KNaO6At2 (R3)

KNaO6At2 was derived from KO3At (R3c; itself a constructed crystal) by replacing 50% of the K by Na in an ordered pattern.

Our DFT code relaxed the cell in HSE06, with our DFT code's soft PAW datasets, plane waves to 620 eV, Gaussian smearing of 0.02 eV, and energies, forces and stresses corrected to twice the k-points along each axis by r2SCAN's change. A copy was also relaxed with r2SCAN (our DFT code) and the machine-learned potential PET-MAD-S 1.6.

Computing times, on virtual CPUs of a shared Intel Xeon server
Method | k-points | One run
HSE06 (our DFT code) | 3×3×3 | 4.2 min on 2 CPUs
r2SCAN (our DFT code) | 5×5×5 | 3.8 min on 2 CPUs
r2SCAN+D4 (VASP) | 5×5×5 | not given
TASK (VASP) | 5×5×5 | not given
PBEsol0 (our DFT code) | 3×3×3 | 3.2 min on 2 CPUs
PET-MAD-S 1.6 | n/a | under 1 s on 1 CPU
One run is the wall time to compute the 10-atom cell from scratch, at fixed geometry with those k-points, plus any analysis of its bands, orbitals and charges, which differs between methods. Semilocal runs correct the energies, forces and stresses of HSE06 (our DFT code) and PBEsol0 (our DFT code) for a coarse k-mesh, and a single run's time leaves them out.

Spin-orbit coupling splits the 6p bands of At by 2 eV or more, so the gaps, masses and densities of states of a method without it are rough. The HSE06 k-mesh is coarse, which can put its gap about 0.05 eV off.

Property | Method and value
Band gap (eV) | HSE06 gives 2.89, r2SCAN gives 2.00
Formation energy (eV/atom) | HSE06 gives −0.883, r2SCAN gives −1.026
Volume per atom (Å³) | HSE06 gives 16.39, r2SCAN gives 16.11, PET-MAD-S 1.6 gives 16.56
Bulk modulus (GPa) | PET-MAD-S 1.6 gives 45

In VASP, PBEsol gives a band gap of 0.86 eV (while in our DFT code it gives 0.98 eV). Local-orbital LDA in the program CP2K disagrees on the band gap, giving 0.12 eV. PBEsol in our DFT code disagrees on the band gap, giving 0.98 eV.

At 0 K, HSE06 finds no imaginary vibration at the zone centre. Its HSE06 energy of mixing from KO3At and NaO3At in the R3c structure is +11 meV/atom.

data_KNaO6At2
_symmetry_space_group_name_H-M 'R3'
_symmetry_Int_Tables_number 146
_cell_length_a 6.02
_cell_length_b 6.02
_cell_length_c 15.668
_cell_angle_alpha 90
_cell_angle_beta 90
_cell_angle_gamma 120
loop_
_atom_site_label
_atom_site_fract_x
_atom_site_fract_y
_atom_site_fract_z
O1 0.417 0.0356 0.0182
O2 0.3172 0.2119 0.1932
Na1 0 0 0.9713
K1 0 0 0.5033
At1 0 0 0.2545
At2 0 0 0.7481